Relaxed structures from a DFT study of an adlayer of CN on Mo/N-terminated β-Mo2N(001)

They can include metastable forms and reference structures, such as a clean host or a free molecule. Learned potentials proposed many of the starting structures, and made any amorphous part.

A slab (C11Mo72N47), relaxed in rev-vdW-DF2 with the first 72 atoms held:
130
Lattice="12.0037 0 0 -3.0009 9.0027 0 0 0 27.5" pbc="T T F"
Mo 1.511 1.5 6
Mo 7.512 1.5 6
Mo -1.49 4.501 6
Mo 4.511 4.501 6
Mo 1.51 7.502 6
Mo 7.512 7.502 6
N 0.01 0 6.094
N 6.012 0 6.094
N 3.011 3.001 6.094
N 9.013 3.001 6.094
N 0.01 6.002 6.094
N 6.012 6.002 6.094
Mo 4.511 1.5 6.189
Mo 10.513 1.5 6.189
Mo 1.511 4.501 6.189
Mo 7.512 4.501 6.189
Mo -1.49 7.502 6.189
Mo 4.511 7.502 6.189
Mo 3.011 0 7.997
Mo 9.013 0 7.997
Mo 0.01 3.001 7.997
Mo 6.012 3.001 7.997
Mo 3.011 6.002 7.997
Mo 9.013 6.002 7.997
N 1.511 1.5 8.091
N 7.512 1.5 8.091
N -1.49 4.501 8.091
N 4.511 4.501 8.091
N 1.51 7.502 8.091
N 7.512 7.502 8.091
Mo 0.01 0 8.185
Mo 6.012 0 8.185
Mo 3.011 3.001 8.185
Mo 9.013 3.001 8.185
Mo 0.01 6.002 8.185
Mo 6.012 6.002 8.185
Mo 4.511 1.5 9.993
Mo 10.513 1.5 9.993
Mo 1.511 4.501 9.993
Mo 7.512 4.501 9.993
Mo -1.49 7.502 9.993
Mo 4.511 7.502 9.993
N 3.011 0 10.088
N 9.013 0 10.088
N 0.01 3.001 10.088
N 6.012 3.001 10.088
N 3.011 6.002 10.088
N 9.013 6.002 10.088
Mo 1.511 1.5 10.182
Mo 7.512 1.5 10.182
Mo -1.49 4.501 10.182
Mo 4.511 4.501 10.182
Mo 1.51 7.502 10.182
Mo 7.512 7.502 10.182
Mo 0.01 0 11.99
Mo 6.012 0 11.99
Mo 3.011 3.001 11.99
Mo 9.013 3.001 11.99
Mo 0.01 6.002 11.99
Mo 6.012 6.002 11.99
N 4.511 1.5 12.084
N 10.513 1.5 12.084
N 1.511 4.501 12.084
N 7.512 4.501 12.084
N -1.49 7.502 12.084
N 4.511 7.502 12.084
Mo 3.011 0 12.178
Mo 9.013 0 12.178
Mo 0.01 3.001 12.178
Mo 6.012 3.001 12.178
Mo 3.011 6.002 12.178
Mo 9.013 6.002 12.178
Mo 1.518 1.522 13.857
Mo 4.487 4.494 13.856
Mo 1.524 7.514 13.892
Mo 7.537 1.455 13.952
N 3.049 2.964 14.105
N 9.034 3.002 14.077
N 0.048 5.983 14.1
N 6.02 5.979 14.054
N 3.045 8.979 14.127
N 9.007 8.988 14.082
Mo 4.552 1.431 14.206
Mo 10.549 1.529 14.18
Mo 1.489 4.393 14.234
Mo -1.464 4.489 14.243
Mo 7.618 4.56 14.173
Mo -1.527 7.487 14.174
Mo 4.514 7.517 14.195
Mo 7.506 7.493 14.235
N 1.555 1.449 15.844
N 4.537 4.46 15.842
N 1.658 7.405 15.885
N 7.413 1.528 15.977
Mo 0.056 2.867 16.037
Mo -0.01 8.931 16.009
Mo 8.989 0.08 16.116
Mo 9.012 3.117 16.128
Mo -0.099 5.992 16.136
Mo 6.062 6.089 16.076
Mo 9.021 8.878 16.141
Mo 3.074 3.059 16.337
Mo 9.046 6.015 16.297
N -1.441 4.43 16.382
N 7.485 7.56 16.399
Mo 6.01 2.856 16.51
Mo 3.096 5.901 16.457
Mo 2.956 8.853 16.51
C 1.462 4.353 16.791
C 7.594 4.534 16.877
C 4.511 1.408 16.957
C 4.591 7.35 16.978
C -1.565 7.574 17.031
N 6.5 4.68 17.546
N 1.303 5.392 17.548
N 3.373 1.369 17.576
N -0.423 7.543 17.601
C 9.304 1.441 17.709
N 4.721 8.388 17.719
C 0.016 1.161 17.839
C 3.566 4.148 18.082
N 0.124 2.274 18.242
N 9.144 2.473 18.282
C 9.004 6.034 18.389
C 2.311 8.402 18.419
C 6.201 2.412 18.516
N 3.788 5.203 18.585
N 1.967 8.127 19.504
N 8.957 6.105 19.556
N 6.298 2.23 19.67

A slab (C12Mo72N48), relaxed in rev-vdW-DF2 with the first 72 atoms held:
132
Lattice="12.0037 0 0 -3.0009 9.0027 0 0 0 27.5" pbc="T T F"
Mo 1.511 1.5 6
Mo 7.512 1.5 6
Mo -1.49 4.501 6
Mo 4.511 4.501 6
Mo 1.51 7.502 6
Mo 7.512 7.502 6
N 0.01 0 6.094
N 6.012 0 6.094
N 3.011 3.001 6.094
N 9.013 3.001 6.094
N 0.01 6.002 6.094
N 6.012 6.002 6.094
Mo 4.511 1.5 6.189
Mo 10.513 1.5 6.189
Mo 1.511 4.501 6.189
Mo 7.512 4.501 6.189
Mo -1.49 7.502 6.189
Mo 4.511 7.502 6.189
Mo 3.011 0 7.997
Mo 9.013 0 7.997
Mo 0.01 3.001 7.997
Mo 6.012 3.001 7.997
Mo 3.011 6.002 7.997
Mo 9.013 6.002 7.997
N 1.511 1.5 8.091
N 7.512 1.5 8.091
N -1.49 4.501 8.091
N 4.511 4.501 8.091
N 1.51 7.502 8.091
N 7.512 7.502 8.091
Mo 0.01 0 8.185
Mo 6.012 0 8.185
Mo 3.011 3.001 8.185
Mo 9.013 3.001 8.185
Mo 0.01 6.002 8.185
Mo 6.012 6.002 8.185
Mo 4.511 1.5 9.993
Mo 10.513 1.5 9.993
Mo 1.511 4.501 9.993
Mo 7.512 4.501 9.993
Mo -1.49 7.502 9.993
Mo 4.511 7.502 9.993
N 3.011 0 10.088
N 9.013 0 10.088
N 0.01 3.001 10.088
N 6.012 3.001 10.088
N 3.011 6.002 10.088
N 9.013 6.002 10.088
Mo 1.511 1.5 10.182
Mo 7.512 1.5 10.182
Mo -1.49 4.501 10.182
Mo 4.511 4.501 10.182
Mo 1.51 7.502 10.182
Mo 7.512 7.502 10.182
Mo 0.01 0 11.99
Mo 6.012 0 11.99
Mo 3.011 3.001 11.99
Mo 9.013 3.001 11.99
Mo 0.01 6.002 11.99
Mo 6.012 6.002 11.99
N 4.511 1.5 12.084
N 10.513 1.5 12.084
N 1.511 4.501 12.084
N 7.512 4.501 12.084
N -1.49 7.502 12.084
N 4.511 7.502 12.084
Mo 3.011 0 12.178
Mo 9.013 0 12.178
Mo 0.01 3.001 12.178
Mo 6.012 3.001 12.178
Mo 3.011 6.002 12.178
Mo 9.013 6.002 12.178
Mo 1.54 1.497 13.912
Mo 4.486 4.507 13.875
N 6.029 0.031 14.038
Mo 7.515 1.451 14.032
N 9.026 2.994 14.038
N 0.03 0.001 14.067
N 3.014 3.003 14.12
Mo 10.502 4.455 14.137
N 0.046 6.02 14.072
N 6.009 5.996 14.071
Mo 4.468 1.443 14.153
Mo 10.542 1.469 14.183
Mo 1.532 4.517 14.227
Mo 7.551 4.532 14.16
Mo -1.487 7.498 14.171
Mo 4.526 7.534 14.157
Mo 7.531 7.506 14.245
Mo 1.582 7.564 14.268
N 4.58 4.455 15.866
N 1.494 1.546 15.973
N 7.429 1.455 16.026
Mo 8.948 3.062 16.061
Mo -0.143 5.881 16.12
Mo 6.095 6.076 16.104
N 2.183 7.912 16.098
Mo 8.988 0.037 16.19
Mo 2.965 0.194 16.18
Mo 0.05 2.964 16.185
Mo 8.998 5.958 16.218
Mo 11.844 0.034 16.256
N 10.473 4.439 16.261
Mo 3.106 3.146 16.399
Mo 3.237 6.035 16.442
N 7.494 7.516 16.421
C -1.5 7.558 16.422
Mo 6.05 2.841 16.527
C 1.523 4.486 16.681
C 10.521 1.53 16.944
C 7.582 4.479 16.953
C 4.766 7.319 17.227
Mo 6.089 0.037 17.283
N -0.44 7.55 17.277
C 4.516 1.452 17.378
N 1.431 5.613 17.361
N 9.475 1.707 17.649
N 6.496 4.662 17.614
N 3.288 1.546 17.741
N 4.983 8.313 17.986
C 3.556 4.257 18.127
C 0.131 0.054 18.306
C 0.027 3.161 18.253
C 9.195 5.946 18.292
C 6.617 2.199 18.433
N 3.793 5.275 18.685
C 2.248 8.317 19
N 0.04 3.372 19.405
N 9.323 5.794 19.446
N 0.361 0.085 19.454
N 6.902 1.715 19.466
N 1.716 7.859 19.939

A slab (C12Mo72N48), relaxed in rev-vdW-DF2 with the first 72 atoms held:
132
Lattice="12.0037 0 0 -3.0009 9.0027 0 0 0 27.5" pbc="T T F"
Mo 1.511 1.5 6
Mo 7.512 1.5 6
Mo -1.49 4.501 6
Mo 4.511 4.501 6
Mo 1.51 7.502 6
Mo 7.512 7.502 6
N 0.01 0 6.094
N 6.012 0 6.094
N 3.011 3.001 6.094
N 9.013 3.001 6.094
N 0.01 6.002 6.094
N 6.012 6.002 6.094
Mo 4.511 1.5 6.189
Mo 10.513 1.5 6.189
Mo 1.511 4.501 6.189
Mo 7.512 4.501 6.189
Mo -1.49 7.502 6.189
Mo 4.511 7.502 6.189
Mo 3.011 0 7.997
Mo 9.013 0 7.997
Mo 0.01 3.001 7.997
Mo 6.012 3.001 7.997
Mo 3.011 6.002 7.997
Mo 9.013 6.002 7.997
N 1.511 1.5 8.091
N 7.512 1.5 8.091
N -1.49 4.501 8.091
N 4.511 4.501 8.091
N 1.51 7.502 8.091
N 7.512 7.502 8.091
Mo 0.01 0 8.185
Mo 6.012 0 8.185
Mo 3.011 3.001 8.185
Mo 9.013 3.001 8.185
Mo 0.01 6.002 8.185
Mo 6.012 6.002 8.185
Mo 4.511 1.5 9.993
Mo 10.513 1.5 9.993
Mo 1.511 4.501 9.993
Mo 7.512 4.501 9.993
Mo -1.49 7.502 9.993
Mo 4.511 7.502 9.993
N 3.011 0 10.088
N 9.013 0 10.088
N 0.01 3.001 10.088
N 6.012 3.001 10.088
N 3.011 6.002 10.088
N 9.013 6.002 10.088
Mo 1.511 1.5 10.182
Mo 7.512 1.5 10.182
Mo -1.49 4.501 10.182
Mo 4.511 4.501 10.182
Mo 1.51 7.502 10.182
Mo 7.512 7.502 10.182
Mo 0.01 0 11.99
Mo 6.012 0 11.99
Mo 3.011 3.001 11.99
Mo 9.013 3.001 11.99
Mo 0.01 6.002 11.99
Mo 6.012 6.002 11.99
N 4.511 1.5 12.084
N 10.513 1.5 12.084
N 1.511 4.501 12.084
N 7.512 4.501 12.084
N -1.49 7.502 12.084
N 4.511 7.502 12.084
Mo 3.011 0 12.178
Mo 9.013 0 12.178
Mo 0.01 3.001 12.178
Mo 6.012 3.001 12.178
Mo 3.011 6.002 12.178
Mo 9.013 6.002 12.178
Mo 1.492 1.516 13.869
Mo 7.481 1.508 13.875
Mo 1.502 7.517 13.861
Mo 7.543 7.467 13.935
N 3.017 2.991 14.062
N 9.028 2.975 14.142
Mo 4.478 4.522 14.123
N 0.018 6.001 14.108
N 6.024 5.968 14.101
N -2.977 8.995 14.102
N 3.014 8.992 14.072
Mo 4.598 1.498 14.206
Mo 10.55 1.574 14.204
Mo -1.449 4.502 14.153
Mo 1.483 4.462 14.202
Mo -1.513 7.485 14.215
Mo 4.455 7.485 14.159
Mo 7.536 4.438 14.251
N 1.594 1.505 15.849
N 7.504 1.179 15.877
N 7.587 7.423 15.909
N 1.486 7.592 15.867
Mo 3.126 3.162 16.116
Mo 2.917 6.013 16.094
Mo 0.08 2.974 16.247
Mo 9.218 3.192 16.24
Mo 5.751 5.736 16.177
Mo -0.069 5.857 16.18
Mo 9.055 6.092 16.232
Mo 5.858 8.738 16.207
Mo 0.16 0.009 16.288
Mo 6.312 2.744 16.314
Mo 3.057 0.073 16.391
C 10.401 1.415 16.446
Mo 2.978 8.907 16.427
C 7.634 4.563 16.622
C 4.654 1.619 16.936
C 1.544 4.383 16.869
C -1.501 7.548 16.944
C 4.288 7.356 16.988
N -1.327 4.449 17.227
N 4.123 4.732 17.191
N 10.369 0.443 17.361
N 6.635 4.498 17.498
N 3.508 1.687 17.578
N 1.509 5.452 17.592
N 5.418 7.221 17.615
N -0.396 7.457 17.608
C 0.532 1.206 18.014
C 7.62 2.405 17.98
C 8.61 6.374 18.253
N 0.512 2.318 18.423
N 8.727 2.493 18.399
C 4.127 4.65 18.525
C 2.868 8.823 18.484
C -1.249 4.529 18.571
N 8.301 6.644 19.35
N 4.137 4.523 19.689
N -1.138 4.641 19.73
N 2.783 8.754 19.652

A slab (C12Mo72N48), relaxed in rev-vdW-DF2 with the first 72 atoms held:
132
Lattice="12.0037 0 0 -3.0009 9.0027 0 0 0 27.5" pbc="T T F"
Mo 1.511 1.5 6
Mo 7.512 1.5 6
Mo -1.49 4.501 6
Mo 4.511 4.501 6
Mo 1.51 7.502 6
Mo 7.512 7.502 6
N 0.01 0 6.094
N 6.012 0 6.094
N 3.011 3.001 6.094
N 9.013 3.001 6.094
N 0.01 6.002 6.094
N 6.012 6.002 6.094
Mo 4.511 1.5 6.189
Mo 10.513 1.5 6.189
Mo 1.511 4.501 6.189
Mo 7.512 4.501 6.189
Mo -1.49 7.502 6.189
Mo 4.511 7.502 6.189
Mo 3.011 0 7.997
Mo 9.013 0 7.997
Mo 0.01 3.001 7.997
Mo 6.012 3.001 7.997
Mo 3.011 6.002 7.997
Mo 9.013 6.002 7.997
N 1.511 1.5 8.091
N 7.512 1.5 8.091
N -1.49 4.501 8.091
N 4.511 4.501 8.091
N 1.51 7.502 8.091
N 7.512 7.502 8.091
Mo 0.01 0 8.185
Mo 6.012 0 8.185
Mo 3.011 3.001 8.185
Mo 9.013 3.001 8.185
Mo 0.01 6.002 8.185
Mo 6.012 6.002 8.185
Mo 4.511 1.5 9.993
Mo 10.513 1.5 9.993
Mo 1.511 4.501 9.993
Mo 7.512 4.501 9.993
Mo -1.49 7.502 9.993
Mo 4.511 7.502 9.993
N 3.011 0 10.088
N 9.013 0 10.088
N 0.01 3.001 10.088
N 6.012 3.001 10.088
N 3.011 6.002 10.088
N 9.013 6.002 10.088
Mo 1.511 1.5 10.182
Mo 7.512 1.5 10.182
Mo -1.49 4.501 10.182
Mo 4.511 4.501 10.182
Mo 1.51 7.502 10.182
Mo 7.512 7.502 10.182
Mo 0.01 0 11.99
Mo 6.012 0 11.99
Mo 3.011 3.001 11.99
Mo 9.013 3.001 11.99
Mo 0.01 6.002 11.99
Mo 6.012 6.002 11.99
N 4.511 1.5 12.084
N 10.513 1.5 12.084
N 1.511 4.501 12.084
N 7.512 4.501 12.084
N -1.49 7.502 12.084
N 4.511 7.502 12.084
Mo 3.011 0 12.178
Mo 9.013 0 12.178
Mo 0.01 3.001 12.178
Mo 6.012 3.001 12.178
Mo 3.011 6.002 12.178
Mo 9.013 6.002 12.178
Mo 1.546 1.509 13.915
Mo 7.507 1.5 13.887
Mo 1.516 7.544 13.885
Mo 7.528 7.432 14.012
N 6.011 0.018 14.076
N 3.01 3.042 14.067
N 9.037 2.985 14.118
Mo -1.472 4.486 14.117
Mo 4.491 4.505 14.075
N 0.011 6.042 14.104
N 6.014 5.983 14.074
Mo 4.455 7.474 14.107
N 0.021 0.029 14.218
Mo 4.557 1.499 14.234
Mo 10.61 1.521 14.174
Mo 1.567 4.612 14.232
Mo -1.572 7.529 14.196
Mo 7.52 4.46 14.288
N 7.571 1.365 15.891
N 1.687 1.68 15.891
N 1.57 7.681 15.91
Mo 6.066 8.936 15.924
N 7.271 7.188 16.016
Mo 3.177 3.208 16.144
Mo 2.811 6.043 16.145
Mo 9.032 5.983 16.145
Mo 0.144 2.886 16.22
Mo 9.08 3.232 16.224
Mo 5.614 5.62 16.163
Mo -0.122 5.85 16.171
Mo 3.085 0.254 16.25
C 4.454 7.456 16.261
Mo 6.255 2.792 16.39
C -1.45 7.636 16.397
Mo 5.91 0.053 16.54
C 10.43 1.578 16.48
Mo 8.582 8.728 16.585
C 7.543 4.565 16.665
C 1.434 4.366 16.875
C 4.627 1.736 17.183
N -1.514 4.591 17.176
N 4.005 4.851 17.316
N -0.535 7.614 17.358
N 4.776 8.066 17.386
N 10.063 0.759 17.5
N 6.552 4.592 17.552
N 1.407 5.45 17.581
N 3.451 1.771 17.699
C 0.409 1.187 17.974
C 7.527 2.454 18.071
C 8.695 6.812 18.061
N 0.474 2.291 18.405
N 8.62 2.639 18.484
C -1.424 4.68 18.521
C 2.454 8.662 18.502
C 4.043 4.752 18.643
N 8.43 7.7 18.797
N 2.17 8.381 19.604
N -1.305 4.797 19.679
N 4.087 4.63 19.807

A slab (C12Mo72N48), relaxed in rev-vdW-DF2 with the first 72 atoms held:
132
Lattice="12.0037 0 0 -3.0009 9.0027 0 0 0 27.5" pbc="T T F"
Mo 1.511 1.5 6
Mo 7.512 1.5 6
Mo -1.49 4.501 6
Mo 4.511 4.501 6
Mo 1.51 7.502 6
Mo 7.512 7.502 6
N 0.01 0 6.094
N 6.012 0 6.094
N 3.011 3.001 6.094
N 9.013 3.001 6.094
N 0.01 6.002 6.094
N 6.012 6.002 6.094
Mo 4.511 1.5 6.189
Mo 10.513 1.5 6.189
Mo 1.511 4.501 6.189
Mo 7.512 4.501 6.189
Mo -1.49 7.502 6.189
Mo 4.511 7.502 6.189
Mo 3.011 0 7.997
Mo 9.013 0 7.997
Mo 0.01 3.001 7.997
Mo 6.012 3.001 7.997
Mo 3.011 6.002 7.997
Mo 9.013 6.002 7.997
N 1.511 1.5 8.091
N 7.512 1.5 8.091
N -1.49 4.501 8.091
N 4.511 4.501 8.091
N 1.51 7.502 8.091
N 7.512 7.502 8.091
Mo 0.01 0 8.185
Mo 6.012 0 8.185
Mo 3.011 3.001 8.185
Mo 9.013 3.001 8.185
Mo 0.01 6.002 8.185
Mo 6.012 6.002 8.185
Mo 4.511 1.5 9.993
Mo 10.513 1.5 9.993
Mo 1.511 4.501 9.993
Mo 7.512 4.501 9.993
Mo -1.49 7.502 9.993
Mo 4.511 7.502 9.993
N 3.011 0 10.088
N 9.013 0 10.088
N 0.01 3.001 10.088
N 6.012 3.001 10.088
N 3.011 6.002 10.088
N 9.013 6.002 10.088
Mo 1.511 1.5 10.182
Mo 7.512 1.5 10.182
Mo -1.49 4.501 10.182
Mo 4.511 4.501 10.182
Mo 1.51 7.502 10.182
Mo 7.512 7.502 10.182
Mo 0.01 0 11.99
Mo 6.012 0 11.99
Mo 3.011 3.001 11.99
Mo 9.013 3.001 11.99
Mo 0.01 6.002 11.99
Mo 6.012 6.002 11.99
N 4.511 1.5 12.084
N 10.513 1.5 12.084
N 1.511 4.501 12.084
N 7.512 4.501 12.084
N -1.49 7.502 12.084
N 4.511 7.502 12.084
Mo 3.011 0 12.178
Mo 9.013 0 12.178
Mo 0.01 3.001 12.178
Mo 6.012 3.001 12.178
Mo 3.011 6.002 12.178
Mo 9.013 6.002 12.178
Mo 1.509 1.516 13.853
Mo 7.515 1.467 13.936
Mo 4.495 4.503 13.869
Mo 1.529 7.517 13.88
N 3.054 2.963 14.102
N 9.036 2.989 14.083
N 0.058 5.972 14.085
N 6.026 5.989 14.077
N -2.961 8.969 14.098
N 3.046 8.974 14.112
Mo 4.554 1.446 14.223
Mo 10.548 1.475 14.156
Mo 1.51 4.394 14.222
Mo -1.435 4.476 14.22
Mo 7.589 4.564 14.172
Mo -1.561 7.457 14.19
Mo 4.559 7.529 14.204
Mo 7.515 7.482 14.173
N 1.57 1.405 15.853
N 7.447 1.454 15.928
N 4.564 4.481 15.854
N 1.672 7.39 15.869
Mo 0.009 8.937 16.019
Mo 0.149 2.813 16.139
Mo 9.031 3.17 16.105
Mo -0.072 5.994 16.123
Mo 6.128 6.068 16.133
Mo 6.015 8.926 16.13
Mo 8.963 8.919 16.232
Mo 3.131 3.031 16.334
C 10.44 1.503 16.448
N -1.443 4.489 16.362
Mo 9.016 6.005 16.363
Mo 6.08 2.813 16.516
Mo 3.1 5.879 16.486
Mo 2.954 8.844 16.479
C 1.432 4.339 16.782
C 4.582 7.33 16.929
C 4.55 1.407 17
C 7.604 4.47 16.965
C -1.58 7.55 16.96
N 7.433 7.551 17.192
N 9.549 1.599 17.423
N 1.338 5.392 17.538
N 3.406 1.36 17.599
N 6.5 4.63 17.605
N -0.432 7.542 17.552
N 4.699 8.386 17.665
C 0.234 1.091 18.04
C 3.579 4.119 18.089
N 0.372 2.218 18.382
C 9.331 5.719 18.412
C 2.308 8.345 18.384
C 6.487 2.26 18.467
C 7.275 7.625 18.532
N 3.791 5.177 18.589
N 9.6 5.446 19.517
N 1.962 8.057 19.465
N 6.749 2.021 19.584
N 7.096 7.72 19.685

A slab (C14Mo72N50), relaxed in rev-vdW-DF2 with the first 72 atoms held:
136
Lattice="12.0037 0 0 -3.0009 9.0027 0 0 0 27.5" pbc="T T F"
Mo 1.511 1.5 6
Mo 7.512 1.5 6
Mo -1.49 4.501 6
Mo 4.511 4.501 6
Mo 1.51 7.502 6
Mo 7.512 7.502 6
N 0.01 0 6.094
N 6.012 0 6.094
N 3.011 3.001 6.094
N 9.013 3.001 6.094
N 0.01 6.002 6.094
N 6.012 6.002 6.094
Mo 4.511 1.5 6.189
Mo 10.513 1.5 6.189
Mo 1.511 4.501 6.189
Mo 7.512 4.501 6.189
Mo -1.49 7.502 6.189
Mo 4.511 7.502 6.189
Mo 3.011 0 7.997
Mo 9.013 0 7.997
Mo 0.01 3.001 7.997
Mo 6.012 3.001 7.997
Mo 3.011 6.002 7.997
Mo 9.013 6.002 7.997
N 1.511 1.5 8.091
N 7.512 1.5 8.091
N -1.49 4.501 8.091
N 4.511 4.501 8.091
N 1.51 7.502 8.091
N 7.512 7.502 8.091
Mo 0.01 0 8.185
Mo 6.012 0 8.185
Mo 3.011 3.001 8.185
Mo 9.013 3.001 8.185
Mo 0.01 6.002 8.185
Mo 6.012 6.002 8.185
Mo 4.511 1.5 9.993
Mo 10.513 1.5 9.993
Mo 1.511 4.501 9.993
Mo 7.512 4.501 9.993
Mo -1.49 7.502 9.993
Mo 4.511 7.502 9.993
N 3.011 0 10.088
N 9.013 0 10.088
N 0.01 3.001 10.088
N 6.012 3.001 10.088
N 3.011 6.002 10.088
N 9.013 6.002 10.088
Mo 1.511 1.5 10.182
Mo 7.512 1.5 10.182
Mo -1.49 4.501 10.182
Mo 4.511 4.501 10.182
Mo 1.51 7.502 10.182
Mo 7.512 7.502 10.182
Mo 0.01 0 11.99
Mo 6.012 0 11.99
Mo 3.011 3.001 11.99
Mo 9.013 3.001 11.99
Mo 0.01 6.002 11.99
Mo 6.012 6.002 11.99
N 4.511 1.5 12.084
N 10.513 1.5 12.084
N 1.511 4.501 12.084
N 7.512 4.501 12.084
N -1.49 7.502 12.084
N 4.511 7.502 12.084
Mo 3.011 0 12.178
Mo 9.013 0 12.178
Mo 0.01 3.001 12.178
Mo 6.012 3.001 12.178
Mo 3.011 6.002 12.178
Mo 9.013 6.002 12.178
Mo 7.499 1.5 13.973
N 9.029 2.975 14.034
Mo -1.468 4.46 13.991
N 6.009 5.988 14.039
Mo 1.522 7.494 13.955
Mo 7.489 7.515 13.993
N 6.005 0.011 14.11
Mo 1.523 1.523 14.142
N 3.004 3.011 14.083
N 0.033 5.976 14.08
Mo -1.43 7.396 14.126
N -2.976 8.945 14.115
Mo 10.537 1.458 14.182
Mo 4.542 1.607 14.15
Mo 1.506 4.519 14.183
Mo 4.506 4.486 14.176
Mo 7.515 4.471 14.19
Mo 4.522 7.599 14.261
Mo 0.021 9 15.928
N 10.471 4.327 16.016
N 7.594 7.474 15.957
N 1.591 7.588 16.033
N 7.474 1.447 16.05
Mo 0.057 3.03 16.121
Mo 5.922 5.931 16.084
Mo 5.976 8.85 16.138
Mo 0.376 0.156 16.176
N 1.819 1.693 16.194
Mo 8.85 3.085 16.191
N 4.333 4.423 16.193
C 10.521 1.431 16.329
C 4.535 1.546 16.343
C 1.291 4.83 16.273
Mo 3.001 6.175 16.325
C -1.332 7.356 16.287
Mo 5.985 3.075 16.352
Mo 9.107 5.839 16.491
Mo 3.139 8.977 16.568
C 7.589 4.634 17.136
C 4.491 7.47 17.071
Mo 2.638 3.448 17.176
N 4.232 0.801 17.376
N 11.33 1.47 17.394
N -1.11 8.169 17.418
N 0.79 4.367 17.5
Mo 0.115 6.398 17.535
N 5.671 7.405 17.581
N 6.462 4.733 17.705
C 8.906 2.753 18.246
C 8.519 6.976 18.18
C 10.167 5.495 18.254
C 5.399 2.829 18.363
C 3.189 4.994 18.436
C 6.653 0.221 18.522
N 3.354 6.112 18.792
C 2.137 2.466 18.912
C 0.853 7.424 19.104
N 8.21 7.692 19.054
N -1.072 5.485 19.172
N 9.015 2.605 19.404
N 5.013 2.808 19.473
N 7.048 0.321 19.625
N 1.758 1.763 19.769
N 1.189 7.984 20.082

A slab (C14Mo72N50), relaxed in rev-vdW-DF2 with the first 72 atoms held:
136
Lattice="12.0037 0 0 -3.0009 9.0027 0 0 0 27.5" pbc="T T F"
Mo 1.511 1.5 6
Mo 7.512 1.5 6
Mo -1.49 4.501 6
Mo 4.511 4.501 6
Mo 1.51 7.502 6
Mo 7.512 7.502 6
N 0.01 0 6.094
N 6.012 0 6.094
N 3.011 3.001 6.094
N 9.013 3.001 6.094
N 0.01 6.002 6.094
N 6.012 6.002 6.094
Mo 4.511 1.5 6.189
Mo 10.513 1.5 6.189
Mo 1.511 4.501 6.189
Mo 7.512 4.501 6.189
Mo -1.49 7.502 6.189
Mo 4.511 7.502 6.189
Mo 3.011 0 7.997
Mo 9.013 0 7.997
Mo 0.01 3.001 7.997
Mo 6.012 3.001 7.997
Mo 3.011 6.002 7.997
Mo 9.013 6.002 7.997
N 1.511 1.5 8.091
N 7.512 1.5 8.091
N -1.49 4.501 8.091
N 4.511 4.501 8.091
N 1.51 7.502 8.091
N 7.512 7.502 8.091
Mo 0.01 0 8.185
Mo 6.012 0 8.185
Mo 3.011 3.001 8.185
Mo 9.013 3.001 8.185
Mo 0.01 6.002 8.185
Mo 6.012 6.002 8.185
Mo 4.511 1.5 9.993
Mo 10.513 1.5 9.993
Mo 1.511 4.501 9.993
Mo 7.512 4.501 9.993
Mo -1.49 7.502 9.993
Mo 4.511 7.502 9.993
N 3.011 0 10.088
N 9.013 0 10.088
N 0.01 3.001 10.088
N 6.012 3.001 10.088
N 3.011 6.002 10.088
N 9.013 6.002 10.088
Mo 1.511 1.5 10.182
Mo 7.512 1.5 10.182
Mo -1.49 4.501 10.182
Mo 4.511 4.501 10.182
Mo 1.51 7.502 10.182
Mo 7.512 7.502 10.182
Mo 0.01 0 11.99
Mo 6.012 0 11.99
Mo 3.011 3.001 11.99
Mo 9.013 3.001 11.99
Mo 0.01 6.002 11.99
Mo 6.012 6.002 11.99
N 4.511 1.5 12.084
N 10.513 1.5 12.084
N 1.511 4.501 12.084
N 7.512 4.501 12.084
N -1.49 7.502 12.084
N 4.511 7.502 12.084
Mo 3.011 0 12.178
Mo 9.013 0 12.178
Mo 0.01 3.001 12.178
Mo 6.012 3.001 12.178
Mo 3.011 6.002 12.178
Mo 9.013 6.002 12.178
Mo 1.513 1.504 13.895
Mo 7.529 1.482 13.907
Mo 4.509 4.471 13.913
Mo 1.508 7.51 13.866
N 6.026 -0.001 14.09
N 9.022 3.01 14.08
N 0.028 5.981 14.087
N 6.01 6.002 14.089
N -2.988 8.995 14.059
Mo 4.503 1.493 14.222
Mo 10.534 1.482 14.169
N 3.022 2.979 14.168
Mo 1.481 4.414 14.179
Mo -1.492 4.507 14.162
Mo 7.581 4.564 14.167
Mo -1.583 7.472 14.171
Mo 4.528 7.517 14.204
Mo 7.514 7.497 14.208
N 1.495 1.411 15.902
N 7.523 1.56 15.893
N 4.539 4.456 15.893
N 1.584 7.409 15.863
Mo -0.033 8.797 15.96
Mo 9.072 0.026 16.106
Mo 0.041 2.891 16.074
Mo 9.107 3.135 16.122
Mo 6.085 6.122 16.142
Mo -0.135 5.974 16.166
Mo 3.114 8.851 16.291
Mo 8.943 8.959 16.296
Mo 6.032 2.905 16.43
C 1.517 4.542 16.394
Mo 9.005 5.977 16.393
Mo 3.034 2.95 16.537
C 4.582 1.346 16.566
C 10.559 1.525 16.83
Mo 3.04 6.103 16.84
C 7.624 4.459 16.958
C 4.668 7.414 17.011
C -1.636 7.489 16.966
N -1.356 4.379 17.129
N 7.323 7.585 17.197
N 3.639 1.17 17.464
N 1.276 5.302 17.473
N 9.552 1.636 17.613
N 6.499 4.644 17.556
N -0.502 7.498 17.583
N 4.718 8.561 17.614
C 0.996 2.719 17.962
C 3.688 4.131 18.108
C 2.434 8.075 18.113
C 0.198 0.167 18.349
C 6.282 2.24 18.379
C -1.213 4.146 18.455
C 9.015 5.987 18.459
C 6.994 7.613 18.509
N 1.917 2.684 18.709
N 3.918 5.141 18.693
N 2.218 7.273 18.953
N 0.323 0.253 19.511
N 6.375 1.899 19.496
N -1.022 3.839 19.57
N 9.01 5.97 19.631
N 6.56 7.641 19.597
